Relaxed point defects in Ti2SnO6 (P-31m)

Each is one defect in a periodic cell, named by the atoms that it adds and removes. Nearby atoms may have rearranged, and its site needn't be the most stable one. Unless it was free, the lattice is the bulk crystal's, which may come from another functional.

One O vacancy (O47Sn8Ti16), relaxed in r2SCAN:
71
Lattice="10.0247 0 0 -15.037 -8.6816 0 17.5432 4.3408 -8.8974" pbc="T T T"
Ti 7.616 -1.426 -8.883
Ti 17.5 1.445 -8.886
O 9.22 -4.343 -7.88
O 6.603 -2.859 -7.89
O 11.581 -2.726 -7.863
O 14.174 -1.514 -7.878
O 11.736 0.027 -7.883
O 16.743 -0.035 -7.878
O 14.171 1.465 -7.853
O 19.189 1.506 -7.874
O 16.592 2.721 -7.859
O 21.639 2.854 -7.892
O 9.161 -1.471 -7.849
Sn 2.722 -4.345 -6.822
Sn 7.484 -4.344 -6.705
Sn 10.043 0.033 -6.667
Sn 15.039 -0.04 -6.667
O 5.747 -4.342 -5.556
O -1.645 -5.828 -5.539
O 0.848 -4.347 -5.539
O 8.383 -2.863 -5.536
O 3.404 -2.766 -5.453
O 5.891 -1.5 -5.509
O 10.893 -1.468 -5.511
O 8.314 -0.015 -5.517
O 13.315 0.008 -5.512
O 10.907 1.497 -5.502
O 15.905 1.456 -5.518
O 3.409 -5.92 -5.449
Ti 0.031 -5.775 -4.552
Ti -5.02 -5.802 -4.452
Ti 4.997 -2.876 -4.46
Ti 10.06 -2.923 -4.535
Ti 7.549 -1.46 -4.452
Ti 7.54 1.421 -4.455
Ti 12.544 -1.434 -4.45
Ti 12.557 1.462 -4.44
O -0.759 -4.346 -3.459
O 1.631 -5.869 -3.43
O -3.346 -5.821 -3.406
O 4.227 -4.344 -3.416
O 1.642 -2.844 -3.409
O 6.666 -2.844 -3.426
O 4.161 -1.468 -3.38
O 9.181 -1.51 -3.419
O 6.755 -0.032 -3.393
O 11.763 0.024 -3.39
O 9.182 1.467 -3.377
O 14.187 1.496 -3.422
Sn 2.477 -4.388 -2.303
Sn -2.489 -4.3 -2.302
Sn 10.04 -0.024 -2.251
Sn 5.02 0.015 -2.243
O -9.186 -7.181 -1.059
O -6.672 -5.831 -1.095
O -1.634 -5.802 -1.125
O 0.785 -4.351 -1.074
O -4.212 -4.339 -1.077
O -1.649 -2.852 -1.094
O 3.37 -2.893 -1.124
O 5.849 -1.502 -1.057
O -4.158 -7.261 -0.979
O 0.857 -1.435 -0.98
O 3.242 -0.001 -1.037
O 8.326 -0.007 -1.039
Ti -2.431 -7.084 -0.165
Ti 2.59 -1.605 -0.161
Ti -7.495 -7.25 -0.018
Ti -5.055 -5.793 -0.007
Ti -4.911 -2.927 -0.004
Ti 7.533 -1.437 -0.019
